Relaxed point defects in SrCa4O5 (C2/m)

Each is one defect in a periodic cell, named by the atoms that it adds and removes. Nearby atoms may have rearranged, and its site needn't be the most stable one. Unless it was free, the lattice is the bulk crystal's, which may come from another functional.

O in place of one Sr atom (Ca32O41Sr7, charge -4), loosely relaxed in r2SCAN:
80
Lattice="4.1601 -6.8807 -7.3565 -4.1601 -6.8807 7.3565 -11.4283 0 0.0003" pbc="T T T"
O -3.17 -6.932 -6.624
Ca 1.159 -6.869 -5.947
O -0.524 -8.623 -5.098
O -0.622 -5.153 -5.037
O -5.881 -7.311 -4.758
Ca -7.722 -8.516 -4.508
Ca -7.794 -5.207 -4.473
Ca -2.102 -6.898 -4.398
O 2.071 -6.888 -3.706
O -3.495 -8.674 -3.629
O -3.608 -5.177 -3.601
Ca -5.177 -10.294 -3.017
Ca 0.556 -8.639 -2.995
Ca 0.521 -5.16 -3.001
Ca -5.167 -3.458 -3.008
Ca -5.087 -6.917 -2.869
O -1.038 -10.362 -2.299
O -1.032 -6.896 -2.275
O -6.728 -5.184 -2.265
O -1.048 -3.438 -2.269
O -6.768 -8.581 -2.232
Ca -8.27 -10.277 -1.56
Ca -8.298 -3.481 -1.564
Ca -2.604 -12.087 -1.511
Ca -2.559 -8.666 -1.471
Ca -8.314 -6.893 -1.541
Ca -2.564 -5.153 -1.477
Ca -2.535 -1.674 -1.465
O -9.551 -11.942 -1.083
O -4.184 -10.249 -0.897
O -9.66 -1.842 -0.872
O -9.781 -8.597 -0.821
O -9.803 -5.175 -0.824
O -4.072 -3.469 -0.805
O -4.003 -6.899 -0.711
Sr -5.709 -12.04 -0.004
Sr -0.05 -10.617 0.018
Sr -5.736 -8.601 0.003
Sr 0.003 -6.923 -0.013
Sr -5.697 -5.183 -0.012
Sr 0.011 -3.298 -0.019
Sr -5.696 -1.742 -0.02
O -2.232 -11.851 0.637
O -7.385 -6.879 0.736
O -7.335 -10.311 0.777
O -1.654 -8.601 0.804
O -1.618 -5.169 0.778
O -7.31 -3.507 0.766
O -1.759 -1.826 0.777
O -11.183 -12.587 1.028
Ca -9.11 -12.284 1.358
Ca -8.806 -1.765 1.429
Ca -8.859 -8.663 1.458
Ca -3.103 -6.879 1.513
Ca -8.847 -5.178 1.455
Ca -3.111 -3.455 1.51
Ca -3.217 -10.231 1.551
O -10.39 -6.871 2.24
O -4.658 -5.183 2.24
O -10.38 -3.51 2.211
O -10.367 -10.162 2.326
O -4.721 -8.561 2.278
Ca -6.273 -6.891 2.944
Ca -6.316 -10.353 2.965
Ca -11.958 -8.62 2.956
Ca -11.958 -5.144 2.969
Ca -6.228 -3.47 2.966
O -7.823 -5.169 3.609
O -2.061 -3.419 3.616
O -2.119 -10.309 3.664
O -7.8 -8.609 3.653
O -2.084 -6.904 3.652
Ca -9.355 -6.893 4.357
Ca -3.657 -8.54 4.466
Ca -3.633 -5.232 4.461
O -5.284 -6.898 4.956
O -10.838 -5.165 5.037
O -10.898 -8.622 5.076
Ca -12.528 -6.902 5.861
O -8.275 -6.929 6.503

O in place of one Sr atom (Ca32O41Sr7, charge -1, atomic moments summing to 0.9 μB), loosely relaxed in r2SCAN:
80
Lattice="4.1601 -6.8807 -7.3565 -4.1601 -6.8807 7.3565 -11.4283 0 0.0003" pbc="T T T"
O -3.181 -6.898 -6.588
Ca 1.103 -6.962 -5.878
O -0.504 -8.61 -5.095
O -0.509 -5.156 -5.089
O -6.134 -6.894 -4.98
Ca -7.772 -8.564 -4.479
Ca -2.071 -6.888 -4.395
Ca -7.72 -5.221 -4.361
O -3.603 -8.618 -3.681
O -9.329 -6.888 -3.701
O -3.605 -5.175 -3.676
Ca -5.165 -10.323 -3.005
Ca 0.552 -8.635 -2.983
Ca -5.121 -6.901 -2.952
Ca 0.545 -5.163 -2.986
Ca -5.144 -3.454 -2.991
O -1.036 -10.358 -2.269
O -6.734 -8.597 -2.291
O -1.027 -6.901 -2.28
O -6.736 -5.191 -2.273
O -1.03 -3.44 -2.273
Ca -2.574 -12.101 -1.591
Ca -8.27 -10.318 -1.553
Ca -2.565 -8.636 -1.489
Ca -8.311 -6.903 -1.514
Ca -2.567 -5.158 -1.494
Ca -8.289 -3.464 -1.528
Ca -2.526 -1.688 -1.461
O -9.628 -11.96 -0.869
O -4.053 -10.333 -0.795
O -9.788 -8.631 -0.801
O -4.039 -6.899 -0.776
O -9.778 -5.178 -0.803
O -4.071 -3.465 -0.818
O -9.668 -1.816 -0.848
Sr -5.695 -12.056 -0.013
Sr -11.366 -10.47 -0.039
Sr -5.714 -8.614 -0.025
Sr -11.419 -6.899 -0.011
Sr -5.701 -5.174 -0.012
Sr -11.41 -3.331 -0.016
Sr -5.698 -1.734 -0.024
O -0.86 -12.875 0.706
O -7.368 -6.899 0.742
O -1.888 -11.871 0.782
O -7.327 -10.326 0.79
O -1.627 -8.635 0.783
O -1.621 -5.18 0.775
O -7.33 -3.459 0.784
O -1.754 -1.857 0.821
Ca -8.868 -12.101 1.409
Ca -8.862 -1.696 1.418
Ca -8.829 -8.637 1.473
Ca -3.093 -6.881 1.504
Ca -8.832 -5.161 1.464
Ca -3.122 -3.5 1.517
Ca -3.195 -10.215 1.564
O -10.383 -10.364 2.243
O -10.369 -6.898 2.249
O -10.365 -3.439 2.242
O -4.665 -8.593 2.256
O -4.659 -5.184 2.252
Ca -6.255 -6.902 2.929
Ca -6.262 -10.338 2.974
Ca -11.95 -8.629 2.96
Ca -11.948 -5.161 2.962
Ca -6.24 -3.446 2.951
O -2.061 -10.35 3.64
O -7.791 -5.166 3.649
O -7.799 -8.618 3.651
O -13.5 -6.898 3.667
O -13.491 -3.449 3.658
Ca -9.348 -6.901 4.361
Ca -3.64 -8.542 4.477
Ca -3.623 -5.233 4.452
O -5.267 -6.886 4.961
O -10.875 -8.627 5.058
O -10.864 -5.165 5.054
Ca -12.529 -6.893 5.878
O -8.19 -6.886 6.576

O in place of one Sr atom (Ca32O41Sr7, charge -3, atomic moments summing to 0.9 μB), loosely relaxed in r2SCAN:
80
Lattice="4.1601 -6.8807 -7.3565 -4.1601 -6.8807 7.3565 -11.4283 0 0.0003" pbc="T T T"
O -3.182 -6.905 -6.622
O -7.357 -6.185 -6.222
Ca 1.255 -6.84 -5.971
O -0.528 -8.629 -5.09
O -0.572 -5.142 -5.069
O -5.849 -7.096 -4.857
Ca -7.7 -8.404 -4.602
Ca -2.077 -6.891 -4.399
Ca -7.81 -5.133 -4.359
O 2.081 -6.866 -3.685
O -3.533 -8.653 -3.643
O -3.592 -5.167 -3.616
Ca -5.187 -10.293 -3.016
Ca 0.556 -8.633 -2.997
Ca 0.518 -5.161 -2.996
Ca -5.151 -3.463 -2.995
Ca -5.075 -6.906 -2.878
O -1.031 -10.358 -2.272
O -6.761 -8.57 -2.28
O -1.032 -6.889 -2.276
O -6.735 -5.185 -2.259
O -1.044 -3.435 -2.274
Ca -8.294 -10.292 -1.575
Ca -2.614 -12.076 -1.533
Ca -2.556 -8.66 -1.475
Ca -8.317 -6.902 -1.528
Ca -2.565 -5.151 -1.479
Ca -8.29 -3.465 -1.526
Ca -2.532 -1.675 -1.472
O -9.619 -11.963 -0.948
O -4.165 -10.268 -0.875
O -9.654 -1.824 -0.858
O -9.791 -8.623 -0.809
O -9.797 -5.172 -0.812
O -4.082 -3.469 -0.818
O -4.012 -6.897 -0.721
Sr -5.719 -12.042 -0.011
Sr -0.043 -10.649 0.027
Sr -5.738 -8.608 -0.013
Sr 0.005 -6.929 -0.018
Sr -5.7 -5.176 -0.006
Sr 0.012 -3.304 -0.023
Sr -5.674 -1.727 -0.016
O -2.054 -11.81 0.63
O -7.39 -6.89 0.74
O -7.348 -10.319 0.778
O -1.634 -8.611 0.797
O -1.615 -5.174 0.775
O -7.311 -3.484 0.776
O -1.781 -1.863 0.766
Ca -9.075 -12.239 1.356
Ca -8.863 -8.671 1.45
Ca -8.798 -1.748 1.423
Ca -3.206 -10.241 1.532
Ca -3.101 -6.879 1.508
Ca -8.845 -5.173 1.457
Ca -3.121 -3.467 1.524
O -10.387 -6.887 2.241
O -10.369 -3.451 2.21
O -10.389 -10.307 2.277
O -4.704 -8.565 2.262
O -4.669 -5.191 2.251
Ca -11.96 -8.61 2.948
Ca -6.274 -6.898 2.944
Ca -6.297 -10.347 2.959
Ca -11.964 -5.124 2.95
Ca -6.23 -3.458 2.971
O -7.819 -8.62 3.639
O -7.826 -5.164 3.615
O -2.079 -3.441 3.64
O -2.099 -10.31 3.668
O -2.077 -6.897 3.662
Ca -9.356 -6.891 4.353
Ca -3.642 -5.228 4.444
Ca -3.658 -8.542 4.462
O -5.278 -6.885 4.96
O -10.873 -5.159 5.035
O -10.888 -8.624 5.059
Ca -12.524 -6.898 5.859
O -8.247 -6.905 6.518

O in place of one Ca atom (Ca31O41Sr8, charge -2), loosely relaxed in r2SCAN:
80
Lattice="4.1601 -6.8807 -7.3565 -4.1601 -6.8807 7.3565 -11.4283 0 0.0003" pbc="T T T"
O -3.208 -6.887 -6.563
Ca 1.03 -6.885 -5.869
O -6.31 -6.884 -5.235
O -0.486 -8.609 -5.115
O -0.487 -5.162 -5.115
Ca -7.751 -8.56 -4.352
Ca -2.188 -6.886 -4.375
Ca -7.754 -5.213 -4.352
O -3.496 -8.786 -3.807
O -3.497 -4.987 -3.803
O 2.064 -6.887 -3.683
Ca -5.195 -10.232 -2.99
Ca 0.519 -8.611 -2.991
Ca 0.518 -5.162 -2.992
Ca -5.197 -3.534 -2.992
O -1.058 -10.327 -2.267
O -1.091 -6.887 -2.285
O -1.056 -3.444 -2.267
O -6.946 -8.779 -2.232
O -6.945 -4.992 -2.235
O -4.436 -6.901 -1.666
Ca -2.674 -8.584 -1.624
Ca -2.675 -5.188 -1.63
Ca -2.633 -12.037 -1.527
Ca -8.361 -10.346 -1.477
Ca -8.29 -6.886 -1.539
Ca -8.36 -3.425 -1.478
Ca -2.631 -1.734 -1.526
O -9.828 -12.063 -0.796
O -4.086 -10.297 -0.819
O -9.834 -8.592 -0.784
O -9.833 -5.177 -0.786
O -4.087 -3.474 -0.823
O -9.827 -1.709 -0.797
O -3.771 -6.874 -0.342
Sr -5.704 -8.538 -0.129
Sr -5.706 -5.231 -0.131
Sr -5.736 -12.027 -0.002
Sr -0.022 -10.329 0.007
Sr -0.047 -6.883 -0.002
Sr -0.025 -3.442 0.01
Sr -5.734 -1.743 -0.002
O -1.691 -12.034 0.745
O -7.347 -10.284 0.745
O -7.347 -3.486 0.744
O -1.691 -1.737 0.748
O -7.365 -6.885 0.752
O -1.594 -8.628 0.874
O -1.59 -5.144 0.882
Ca -3.111 -10.308 1.489
Ca -8.832 -8.611 1.479
Ca -8.831 -5.16 1.479
Ca -3.111 -3.465 1.488
Ca -8.854 -12.086 1.576
Ca -8.858 -1.684 1.576
Ca -3.033 -6.885 1.676
O -10.385 -10.34 2.267
O -4.654 -8.581 2.257
O -10.383 -6.885 2.259
O -4.655 -5.19 2.257
O -10.381 -3.434 2.267
Ca -6.226 -10.274 2.912
Ca -6.251 -6.885 2.935
Ca -6.224 -3.497 2.911
Ca -11.943 -8.629 3
Ca -11.942 -5.139 3.002
O -2.128 -10.311 3.666
O -7.807 -8.581 3.657
O -7.807 -5.188 3.656
O -2.127 -3.459 3.667
O -13.496 -6.886 3.756
Ca -3.647 -8.623 4.399
Ca -9.357 -6.884 4.376
Ca -3.647 -5.147 4.398
O -5.246 -6.885 5.046
O -10.924 -8.581 5.1
O -10.924 -5.19 5.102
Ca -12.487 -6.885 5.887
O -8.251 -6.885 6.559
Sr -4.213 -6.888 7.325

O in place of one Ca atom (Ca31O41Sr8, charge -4), relaxed in r2SCAN:
80
Lattice="4.1601 -6.8807 -7.3565 -4.1601 -6.8807 7.3565 -11.4283 0 0.0003" pbc="T T T"
Sr 4.098 -6.885 -7.321
O -3.15 -6.887 -6.544
Ca 1.079 -6.887 -5.825
O -6.198 -6.885 -5.266
O -0.478 -8.615 -5.116
O -0.476 -5.157 -5.116
Ca -2.124 -6.886 -4.367
Ca -7.428 -8.396 -3.939
Ca -7.421 -5.373 -3.932
O -3.447 -8.767 -3.738
O -3.445 -5.003 -3.741
O 2.036 -6.888 -3.615
Ca -5.025 -10.416 -3.017
Ca 0.542 -8.646 -2.991
Ca 0.544 -5.129 -2.991
Ca -5.017 -3.354 -3.019
O -1.013 -10.357 -2.266
O -6.667 -6.879 -2.288
O -1.013 -6.887 -2.28
O -1.012 -3.414 -2.267
O -6.755 -9.489 -2.197
O -6.748 -4.268 -2.193
Ca -2.607 -8.592 -1.564
Ca -2.604 -5.18 -1.565
Ca -2.579 -12.065 -1.519
Ca -2.578 -1.705 -1.518
Ca -8.426 -10.474 -1.412
Ca -8.428 -3.298 -1.412
Ca -8.547 -6.889 -1.346
O -9.859 -12.117 -0.769
O -4.001 -10.325 -0.816
O -3.996 -3.447 -0.815
O -9.86 -1.654 -0.77
O -9.863 -8.671 -0.746
O -9.861 -5.103 -0.749
O -3.804 -6.885 -0.618
Sr -5.748 -8.448 -0.407
Sr -5.75 -5.323 -0.408
Sr -5.715 -1.789 -0.053
Sr -5.715 -11.987 -0.048
Sr -0.076 -6.886 0.041
Sr -11.461 -10.396 0.082
Sr -11.46 -3.376 0.081
O -1.736 -12.057 0.683
O -1.733 -1.715 0.686
O -7.37 -10.326 0.795
O -7.416 -6.886 0.788
O -7.372 -3.444 0.797
O -1.579 -8.642 0.855
O -1.58 -5.13 0.854
Ca -3.097 -10.319 1.483
Ca -8.807 -8.625 1.489
Ca -3.099 -6.886 1.511
Ca -8.808 -5.146 1.489
Ca -3.099 -3.451 1.483
Ca -8.801 -12.098 1.61
Ca -8.803 -1.673 1.612
O -4.641 -8.584 2.214
O -10.367 -6.886 2.235
O -4.642 -5.186 2.215
O -10.296 -10.329 2.263
O -10.299 -3.444 2.263
Ca -6.172 -10.269 2.882
Ca -6.216 -6.885 2.863
Ca -6.175 -3.504 2.883
Ca -11.935 -8.67 3.041
Ca -11.936 -5.1 3.041
O -7.727 -8.545 3.63
O -7.73 -5.224 3.63
O -2.149 -10.273 3.709
O -13.507 -6.885 3.702
O -2.151 -3.501 3.709
Ca -3.646 -8.581 4.371
Ca -9.349 -6.885 4.371
Ca -3.648 -5.191 4.371
O -5.218 -6.886 5.039
O -10.924 -8.39 5.096
O -10.922 -5.372 5.097
Ca -12.483 -6.885 5.88
O -8.238 -6.886 6.542

O in place of one Ca atom (Ca31O41Sr8, charge -1, atomic moments summing to 0.9 μB), loosely relaxed in r2SCAN:
80
Lattice="4.1601 -6.8807 -7.3565 -4.1601 -6.8807 7.3565 -11.4283 0 0.0003" pbc="T T T"
O -3.205 -6.886 -6.562
Ca 1.033 -6.885 -5.86
O -6.31 -6.883 -5.242
O -0.498 -8.613 -5.11
O -0.503 -5.158 -5.108
Ca -7.749 -8.554 -4.358
Ca -2.158 -6.892 -4.375
Ca -7.751 -5.213 -4.356
O -3.494 -8.768 -3.768
O -3.499 -5.015 -3.754
O 2.064 -6.886 -3.682
Ca -5.197 -10.249 -2.982
Ca 0.533 -8.608 -2.995
Ca 0.535 -5.162 -2.996
Ca -5.208 -3.522 -2.976
O -1.046 -10.334 -2.268
O -1.08 -6.883 -2.278
O -1.047 -3.436 -2.269
O -6.926 -8.763 -2.21
O -6.933 -5.002 -2.217
O -4.458 -6.886 -1.751
Ca -2.601 -8.63 -1.61
Ca -2.591 -5.134 -1.6
Ca -2.629 -12.043 -1.521
Ca -8.362 -10.36 -1.477
Ca -8.29 -6.88 -1.537
Ca -8.365 -3.413 -1.477
Ca -2.628 -1.725 -1.52
O -9.82 -12.057 -0.79
O -4.08 -10.286 -0.812
O -9.824 -8.601 -0.79
O -9.83 -5.168 -0.788
O -4.077 -3.483 -0.812
O -9.822 -1.712 -0.793
O -3.828 -6.882 -0.464
Sr -5.752 -8.581 -0.094
Sr -5.749 -5.196 -0.105
Sr -5.733 -12.035 -0.003
Sr -0.018 -10.334 0.018
Sr -0.021 -6.888 -0.007
Sr -0.017 -3.431 0.018
Sr -5.734 -1.738 -0.004
O -1.687 -12.035 0.758
O -7.359 -10.31 0.778
O -1.637 -8.606 0.822
O -7.365 -6.887 0.765
O -1.639 -5.166 0.816
O -7.358 -3.465 0.77
O -1.687 -1.735 0.76
Ca -3.113 -10.317 1.485
Ca -8.842 -8.613 1.484
Ca -8.84 -5.158 1.483
Ca -3.114 -3.453 1.487
Ca -8.868 -12.102 1.575
Ca -8.864 -1.673 1.578
Ca -3.052 -6.885 1.65
O -4.659 -8.583 2.236
O -4.658 -5.192 2.238
O -10.382 -10.332 2.269
O -10.391 -6.885 2.259
O -10.386 -3.44 2.269
Ca -6.218 -10.269 2.927
Ca -6.261 -6.884 2.944
Ca -6.218 -3.504 2.923
Ca -11.944 -8.628 2.992
Ca -11.945 -5.142 2.992
O -2.117 -10.305 3.663
O -7.808 -8.596 3.663
O -13.5 -6.886 3.725
O -7.809 -5.181 3.662
O -2.112 -3.461 3.666
Ca -3.645 -8.613 4.397
Ca -9.359 -6.887 4.38
Ca -3.643 -5.157 4.395
O -5.241 -6.885 5.046
O -10.929 -8.585 5.095
O -10.929 -5.184 5.094
Ca -12.488 -6.886 5.883
O -8.246 -6.885 6.564
Sr -4.21 -6.885 7.322

O in place of one Ca atom (Ca31O41Sr8, charge -3, atomic moments summing to 0.9 μB), loosely relaxed in r2SCAN:
80
Lattice="4.1601 -6.8807 -7.3565 -4.1601 -6.8807 7.3565 -11.4283 0 0.0003" pbc="T T T"
O -3.161 -6.886 -6.538
Ca 1.077 -6.885 -5.839
O -6.24 -6.887 -5.294
O -0.468 -8.609 -5.103
O -0.468 -5.162 -5.104
Ca -2.134 -6.885 -4.35
Ca -7.582 -8.476 -4.176
Ca -7.577 -5.299 -4.172
O -3.468 -8.754 -3.731
O -3.466 -5.016 -3.732
O -9.355 -6.886 -3.64
Ca -5.108 -10.346 -2.989
Ca 0.545 -8.637 -2.982
Ca 0.545 -5.136 -2.982
Ca -5.105 -3.425 -2.99
O -1.014 -10.356 -2.26
O -6.446 -6.88 -2.332
O -1.017 -6.887 -2.278
O -1.014 -3.415 -2.261
O -6.836 -9.164 -2.215
O -6.832 -4.602 -2.213
Ca -2.613 -8.585 -1.557
Ca -2.611 -5.187 -1.558
Ca -2.596 -12.052 -1.516
Ca -2.595 -1.718 -1.515
Ca -8.384 -10.436 -1.432
Ca -8.428 -6.887 -1.408
Ca -8.384 -3.335 -1.432
O -9.834 -12.1 -0.793
O -4.04 -10.318 -0.807
O -9.827 -8.631 -0.754
O -9.827 -5.141 -0.756
O -4.038 -3.453 -0.807
O -9.834 -1.672 -0.794
O -3.808 -6.886 -0.579
Sr -5.693 -8.482 -0.252
Sr -5.692 -5.29 -0.252
Sr -5.71 -12.01 -0.004
Sr -11.435 -10.371 0.045
Sr -0.045 -6.885 0.024
Sr -11.436 -3.4 0.044
Sr -5.71 -1.762 -0.004
O -1.695 -12.049 0.724
O -1.694 -1.723 0.726
O -7.349 -10.315 0.784
O -7.39 -6.885 0.793
O -7.349 -3.457 0.785
O -1.572 -8.641 0.855
O -1.573 -5.13 0.854
Ca -3.091 -10.32 1.495
Ca -8.807 -8.625 1.499
Ca -3.079 -6.885 1.53
Ca -8.808 -5.147 1.498
Ca -3.092 -3.451 1.494
Ca -8.808 -12.095 1.606
Ca -8.809 -1.676 1.607
O -4.652 -8.587 2.224
O -4.652 -5.183 2.225
O -10.334 -10.343 2.273
O -10.371 -6.886 2.253
O -10.335 -3.429 2.272
Ca -6.196 -10.282 2.916
Ca -6.231 -6.885 2.906
Ca -6.197 -3.487 2.916
Ca -11.939 -8.641 3.017
Ca -11.939 -5.131 3.017
O -2.12 -10.292 3.687
O -7.768 -8.571 3.656
O -13.488 -6.885 3.714
O -7.768 -5.199 3.656
O -2.119 -3.479 3.686
Ca -3.634 -8.595 4.369
Ca -9.347 -6.885 4.382
Ca -3.634 -5.176 4.369
O -5.227 -6.885 5.033
O -10.911 -8.495 5.109
O -10.91 -5.275 5.109
Ca -12.474 -6.886 5.88
O -8.236 -6.885 6.563
Sr -4.211 -6.885 7.33

Sr in place of one O atom (Ca32O39Sr9, charge +2), loosely relaxed in r2SCAN:
80
Lattice="4.1601 -6.8807 -7.3565 -4.1601 -6.8807 7.3565 -11.4283 0 0.0003" pbc="T T T"
O -3.179 -6.881 -6.579
Ca 1.061 -6.881 -5.914
O -0.482 -8.613 -5.127
O -0.48 -5.15 -5.13
Ca -7.948 -9.115 -4.646
Ca -7.941 -4.665 -4.632
Ca -1.953 -6.88 -4.463
O -3.534 -8.638 -3.696
O 1.981 -6.88 -3.718
O -3.528 -5.121 -3.694
Sr -7.205 -6.898 -3.451
Ca -5.16 -10.35 -2.983
Ca 0.519 -8.611 -3.007
Ca 0.518 -5.156 -3.008
Ca -5.158 -3.412 -2.986
Ca -4.602 -6.872 -2.912
O -1.033 -10.332 -2.291
O -6.76 -8.747 -2.273
O -1.049 -6.882 -2.283
O -6.748 -5.036 -2.284
O -1.03 -3.431 -2.291
Ca -2.603 -12.044 -1.529
Ca -8.314 -10.363 -1.504
Ca -2.52 -8.667 -1.478
Ca -2.512 -5.093 -1.474
Ca -8.312 -3.401 -1.504
Ca -2.602 -1.719 -1.527
Ca -8.527 -6.885 -1.121
O -9.771 -12.057 -0.782
O -4.071 -10.304 -0.812
O -9.818 -8.617 -0.781
O -4.001 -6.88 -0.776
O -9.812 -5.148 -0.785
O -4.072 -3.461 -0.813
O -9.77 -1.71 -0.784
Sr 0.033 -10.32 -0.08
Sr 0.038 -3.448 -0.082
Sr -5.698 -12.043 -0.038
Sr -5.719 -8.597 -0.022
Sr -0.075 -6.88 0.014
Sr -5.718 -5.168 -0.019
Sr -5.697 -1.719 -0.036
O -1.664 -11.998 0.742
O -1.666 -1.767 0.736
O -7.345 -10.306 0.766
O -1.636 -8.623 0.788
O -7.372 -6.881 0.8
O -1.635 -5.136 0.792
O -7.344 -3.458 0.762
Ca -8.753 -12.002 1.449
Ca -3.191 -10.271 1.426
Ca -3.198 -3.494 1.426
Ca -8.752 -1.762 1.449
Ca -3.129 -6.882 1.488
Ca -8.827 -8.619 1.553
Ca -8.828 -5.145 1.553
O -10.373 -10.232 2.234
O -4.674 -8.582 2.231
O -4.674 -5.181 2.231
O -10.37 -3.532 2.234
O -10.379 -6.883 2.251
Ca -6.218 -10.299 2.954
Ca -11.956 -8.501 2.978
Ca -6.243 -6.881 2.965
Ca -11.955 -5.268 2.978
Ca -6.219 -3.464 2.954
O -2.135 -10.236 3.673
O -7.788 -8.597 3.669
O -2.084 -6.882 3.666
O -7.789 -5.164 3.668
O -2.141 -3.529 3.673
Ca -3.641 -8.576 4.357
Ca -9.332 -6.882 4.387
Ca -3.642 -5.188 4.36
O -10.919 -8.595 5.073
O -5.219 -6.881 5.08
O -10.921 -5.176 5.072
Ca -12.468 -6.883 5.867
O -8.218 -6.881 6.546
Sr -4.165 -6.883 7.302

Sr in place of one O atom (Ca32O39Sr9, charge +4), loosely relaxed in r2SCAN:
80
Lattice="4.1601 -6.8807 -7.3565 -4.1601 -6.8807 7.3565 -11.4283 0 0.0003" pbc="T T T"
Sr -7.256 -6.88 -7.327
O -3.198 -6.882 -6.567
Ca 0.953 -6.88 -6.134
O -0.427 -8.556 -5.093
O -6.262 -6.881 -5.053
O -0.428 -5.204 -5.093
Ca -7.602 -8.776 -4.459
Ca -7.605 -4.987 -4.455
Ca -2.053 -6.88 -4.397
O 2.087 -10.27 -3.704
O -3.606 -8.618 -3.676
O -3.606 -5.145 -3.676
O 2.086 -3.483 -3.702
Ca 0.207 -9.156 -3.03
Ca -5.151 -6.881 -2.99
Ca 0.216 -4.615 -3.027
Ca -5.172 -10.34 -2.936
Sr 1.548 -6.894 -2.93
Ca -5.172 -3.424 -2.938
O -0.762 -6.89 -2.419
O -6.8 -8.544 -2.268
O -6.794 -5.213 -2.265
O -1.196 -10.481 -2.211
O -1.191 -3.287 -2.213
Ca -2.65 -12.079 -1.514
Ca -8.321 -10.301 -1.529
Ca -2.653 -8.635 -1.482
Ca -2.653 -5.127 -1.482
Ca -8.32 -3.46 -1.529
Ca -2.648 -1.685 -1.515
O -9.797 -8.451 -1.137
Ca -7.921 -6.877 -1.098
O -9.795 -5.316 -1.148
O -9.791 -12.013 -0.797
O -4.077 -10.332 -0.783
O -4.054 -6.881 -0.79
O -4.075 -3.431 -0.784
O -9.791 -1.751 -0.795
Sr -5.768 -12.019 -0.005
Sr -11.425 -10.326 -0.001
Sr -0.028 -6.881 -0.002
Sr 0.002 -3.437 -0.002
Sr -5.767 -1.745 -0.004
Sr -5.634 -8.641 0.051
Sr -5.631 -5.121 0.054
O -1.631 -8.604 0.746
O -1.631 -5.157 0.745
O -7.389 -10.268 0.783
O -7.39 -3.496 0.784
O -1.61 -12.074 0.888
O -7.285 -6.881 0.943
O -1.609 -1.688 0.885
Ca -8.795 -12.041 1.476
Ca -3.078 -10.334 1.476
Ca -3.099 -6.881 1.486
Ca -3.077 -3.428 1.476
Ca -8.793 -1.721 1.475
Ca -8.826 -8.59 1.594
Ca -8.826 -5.174 1.597
O -10.351 -10.28 2.243
O -10.384 -6.881 2.23
O -10.349 -3.484 2.243
O -4.65 -8.632 2.3
O -4.65 -5.128 2.302
Ca -6.357 -10.25 2.938
Ca -6.36 -3.515 2.938
Ca -11.969 -8.568 2.976
Ca -6.22 -6.882 3.021
Ca -11.968 -5.195 2.975
O -7.828 -8.593 3.686
O -2.079 -6.881 3.672
O -7.83 -5.17 3.687
Ca -3.628 -8.488 4.397
Ca -9.389 -6.883 4.398
Ca -3.63 -5.279 4.398
O -10.935 -8.621 5.081
O -5.207 -6.883 5.124
O -10.936 -5.14 5.08
Ca -12.473 -6.882 5.875
O -8.298 -6.882 6.555

Sr in place of one O atom (Ca32O39Sr9, charge -2), loosely relaxed in r2SCAN:
80
Lattice="4.1601 -6.8807 -7.3565 -4.1601 -6.8807 7.3565 -11.4283 0 0.0003" pbc="T T T"
Sr -7.228 -6.881 -7.35
Sr -3.208 -6.873 -6.587
Ca 1.003 -6.88 -5.887
O -0.427 -8.657 -5.044
O -6.315 -6.88 -5.045
O -0.418 -5.101 -5.044
Ca -7.82 -8.594 -4.375
Ca -7.819 -5.165 -4.375
Ca -2.004 -6.886 -4.309
O -9.351 -6.882 -3.657
O -3.655 -8.642 -3.608
O -3.654 -5.124 -3.616
Ca -5.185 -10.334 -2.961
Ca 0.552 -8.614 -2.964
Ca -5.162 -6.881 -3.01
Ca 0.554 -5.153 -2.965
Ca -5.185 -3.429 -2.961
O -1.043 -10.309 -2.278
O -6.764 -8.6 -2.265
O -6.765 -5.161 -2.266
O -1.043 -3.452 -2.278
O -1.008 -6.88 -2.23
Ca -2.577 -12.043 -1.512
Ca -8.299 -10.356 -1.474
Ca -2.593 -8.6 -1.506
Ca -8.303 -6.881 -1.497
Ca -2.594 -5.166 -1.507
Ca -8.296 -3.405 -1.471
Ca -2.579 -1.72 -1.513
O -9.86 -1.764 -0.852
O -9.849 -12 -0.843
O -4.019 -10.298 -0.792
O -9.773 -8.594 -0.772
O -4.062 -6.88 -0.788
O -9.777 -5.168 -0.777
O -4.018 -3.466 -0.798
Sr -5.637 -11.98 -0.032
Sr -0.01 -10.313 -0.014
Sr -5.71 -8.606 -0.011
Sr -11.42 -6.883 0.009
Sr -5.709 -5.154 -0.011
Sr -0.013 -3.448 -0.013
Sr -5.629 -1.791 -0.034
O -1.634 -12.032 0.787
O -7.377 -10.239 0.796
O -1.644 -8.59 0.781
O -7.349 -6.879 0.785
O -1.643 -5.171 0.78
O -7.382 -3.522 0.789
O -1.635 -1.729 0.786
Ca -8.926 -11.906 1.544
Ca -3.108 -10.324 1.498
Ca -8.826 -8.578 1.51
Ca -3.12 -6.879 1.482
Ca -8.825 -5.181 1.511
Ca -3.11 -3.438 1.5
Ca -8.919 -1.848 1.549
O -4.669 -5.167 2.25
O -10.408 -10.285 2.268
O -4.67 -8.591 2.25
O -10.381 -6.88 2.272
O -10.408 -3.474 2.264
Ca -6.255 -10.366 2.943
Ca -6.25 -3.397 2.945
Ca -11.96 -8.604 2.961
Ca -6.248 -6.879 2.973
Ca -11.962 -5.154 2.961
O -2.098 -6.881 3.625
O -13.502 -10.313 3.677
O -7.79 -8.599 3.679
O -7.792 -5.164 3.678
O -13.502 -3.45 3.677
Ca -3.639 -8.611 4.368
Ca -9.369 -6.882 4.444
Ca -3.638 -5.151 4.368
O -10.921 -8.65 5.018
O -10.919 -5.11 5.013
O -5.185 -6.88 5.067
Ca -12.506 -6.877 5.729
O -8.123 -6.881 6.526
